Relaxed crystal structures

Zr2TiGeO8 (I-42m), relaxed in r2SCAN:
{"group": "I-42m", "cell": {"a": 4.974, "c": 10.094}, "sites": [["Ti", "2a", 0, 0, 0], ["Zr", "4d", 0, 0.5, 0.25], ["Ge", "2b", 0, 0, 0.5], ["O", "8i", 0.1881, 0.1881, 0.1511], ["O", "8i", 0.2135, 0.2135, 0.4067]]}

CeZr2GeO8 (I-42m), relaxed in r2SCAN:
{"group": "I-42m", "cell": {"a": 5.098, "c": 10.876}, "sites": [["Ce", "2a", 0, 0, 0], ["Zr", "4d", 0, 0.5, 0.25], ["Ge", "2b", 0, 0, 0.5], ["O", "8i", 0.204, 0.204, 0.1664], ["O", "8i", 0.2057, 0.2057, 0.4099]]}

Zr3SnO8 (I-42m), relaxed in r2SCAN:
{"group": "I-42m", "cell": {"a": 5.094, "c": 10.542}, "sites": [["Zr", "2a", 0, 0, 0], ["Zr", "4d", 0, 0.5, 0.25], ["Sn", "2b", 0, 0, 0.5], ["O", "8i", 0.2198, 0.2198, 0.1557], ["O", "8i", 0.2358, 0.2358, 0.4041]]}

GaHf2TaO8 (I-42m), relaxed in PBEsol:
{"group": "I-42m", "cell": {"a": 4.97, "c": 10.192}, "sites": [["Ta", "2a", 0, 0, 0], ["Hf", "4d", 0, 0.5, 0.25], ["Ga", "2b", 0, 0, 0.5], ["O", "8i", 0.198, 0.198, 0.1564], ["O", "8i", 0.2316, 0.2316, 0.4107]]}

GaHf2NbO8 (I-42m), relaxed in PBEsol:
{"group": "I-42m", "cell": {"a": 4.969, "c": 10.195}, "sites": [["Nb", "2a", 0, 0, 0], ["Hf", "4d", 0, 0.5, 0.25], ["Ga", "2b", 0, 0, 0.5], ["O", "8i", 0.1991, 0.1991, 0.1563], ["O", "8i", 0.2315, 0.2315, 0.4104]]}

AlHf2TaO8 (I-42m), relaxed in PBEsol:
{"group": "I-42m", "cell": {"a": 4.935, "c": 10.167}, "sites": [["Ta", "2a", 0, 0, 0], ["Hf", "4d", 0, 0.5, 0.25], ["Al", "2b", 0, 0, 0.5], ["O", "8i", 0.1961, 0.1961, 0.1564], ["O", "8i", 0.2256, 0.2256, 0.4131]]}

GaHf2TaO8 (I-42m), relaxed in r2SCAN:
{"group": "I-42m", "cell": {"a": 4.976, "c": 10.237}, "sites": [["Ta", "2a", 0, 0, 0], ["Hf", "4d", 0, 0.5, 0.25], ["Ga", "2b", 0, 0, 0.5], ["O", "8i", 0.1977, 0.1977, 0.1575], ["O", "8i", 0.2315, 0.2315, 0.4122]]}

ZnZr2WO8 (I-42m), relaxed in PBEsol:
{"group": "I-42m", "cell": {"a": 5, "c": 10.294}, "sites": [["W", "2a", 0, 0, 0], ["Zr", "4d", 0, 0.5, 0.25], ["Zn", "2b", 0, 0, 0.5], ["O", "8i", 0.2085, 0.2085, 0.1603], ["O", "8i", 0.2538, 0.2538, 0.4191]]}

GaZr2NbO8 (I-42m), relaxed in r2SCAN:
{"group": "I-42m", "cell": {"a": 4.998, "c": 10.264}, "sites": [["Nb", "2a", 0, 0, 0], ["Zr", "4d", 0, 0.5, 0.25], ["Ga", "2b", 0, 0, 0.5], ["O", "8i", 0.1971, 0.1971, 0.1569], ["O", "8i", 0.2309, 0.2309, 0.4123]]}
